Relaxed point defects in CuNb3O8 (P21/c)

Each is one defect in a periodic cell, named by the atoms that it adds and removes. Nearby atoms may have rearranged, and its site needn't be the most stable one. Unless it was free, the lattice is the bulk crystal's, which may come from another functional.

One O vacancy (Cu8Nb24O63), relaxed in r2SCAN:
95
Lattice="-2.9837 0 -14.6112 4.539 -5.0467 -14.6258 -9.078 0 29.2515" pbc="T T T"
O 1.12 -4.696 -27.784
Cu 1.056 -4.052 -21.73
O -1.398 -2.118 -17.746
Nb 1.432 -3.738 -17.046
O -0.223 -4.663 -16.867
O -1.679 -2.892 -15.286
O 2.055 -4.542 -15.179
Nb 2.319 -3.758 -13.525
Cu -1.523 -3.79 -13.429
O -3.397 -4.677 -13.178
O 0.632 -2.888 -13.14
O -1.926 -2 -12.342
Nb -3.613 -1.285 -12.208
O -0.816 -4.696 -11.44
O 0.118 -2.163 -10.492
O -3.606 -0.414 -10.417
Nb 2.946 -3.777 -9.776
Nb -0.722 -3.948 -9.735
O 1.249 -4.489 -9.565
O -2.433 -2.989 -9.612
O -1.353 -0.348 -8.762
O -4.781 -2.221 -8.733
Nb -2.876 -1.386 -8.487
O -3.945 -4.698 -7.983
O -0.242 -3.044 -7.863
O -2.785 -2.021 -6.751
Nb -0.05 -3.751 -6.163
Cu -3.838 -3.749 -6.12
O -1.695 -4.712 -5.848
O 1.729 -2.85 -5.849
O -0.603 -2.128 -5.027
Nb -2.26 -1.151 -4.853
O -4.23 -0.615 -4.941
Nb -5.942 -1.236 -4.839
O 0.595 -4.642 -4.121
O -3.131 -2.916 -4.116
O -2.16 -0.359 -3.168
O -5.956 -2.132 -3.109
Nb -3.089 -3.738 -2.463
Nb 0.595 -3.752 -2.377
O -4.76 -4.667 -2.251
O -1.099 -3.045 -2.243
O -3.654 -2.164 -1.472
Cu -1.479 -1.247 -1.157
Nb -5.35 -1.29 -1.1
O -6.228 -2.909 -0.664
O -2.481 -4.54 -0.56
O -5.065 -0.517 0.573
O -1.329 -2.153 0.702
Nb -2.214 -3.799 1.104
Cu -6.089 -3.825 1.198
O -3.914 -2.898 1.45
O -6.469 -2.003 2.261
O -2.79 -0.386 2.267
Nb -8.141 -1.26 2.406
Nb -4.445 -1.308 2.391
O -5.375 -4.686 3.233
O -1.638 -2.926 3.155
O -4.428 -2.167 4.067
O -8.192 -0.424 4.173
Nb -1.666 -3.807 4.897
Nb -5.284 -3.721 4.851
O -7.033 -2.928 5.033
O -3.346 -4.544 5.062
O -5.93 -0.397 5.832
Nb -7.611 -1.266 6.229
O -4.818 -3.116 6.752
Cu -2.22 -0.458 6.771
O -7.364 -2.089 7.873
O -3.625 -0.328 8.08
Nb -4.501 -3.769 8.419
O -6.259 -4.65 8.764
O -2.739 -2.861 8.762
O -5.107 -2.136 9.589
O -8.763 -0.527 9.572
Nb -10.448 -1.261 9.738
Nb -6.798 -1.261 9.784
O -3.946 -4.648 10.477
O -7.686 -2.875 10.568
O -6.711 -0.382 11.433
Nb -3.961 -3.795 12.227
O -5.632 -3.05 12.384
O -8.177 -2.163 13.197
O -4.138 -0.352 13.204
Cu -6.008 -1.233 13.432
Nb -9.865 -1.255 13.545
O -9.613 -0.514 15.216
O -5.865 -2.138 15.302
O -7.331 -0.388 16.894
Nb -9.008 -1.307 17.122
O -6.15 -2.926 17.739
O -6.414 -2.173 20.472
Cu -8.272 -1.285 20.763
O -8.182 -0.366 22.645
O -8.684 -0.365 27.837
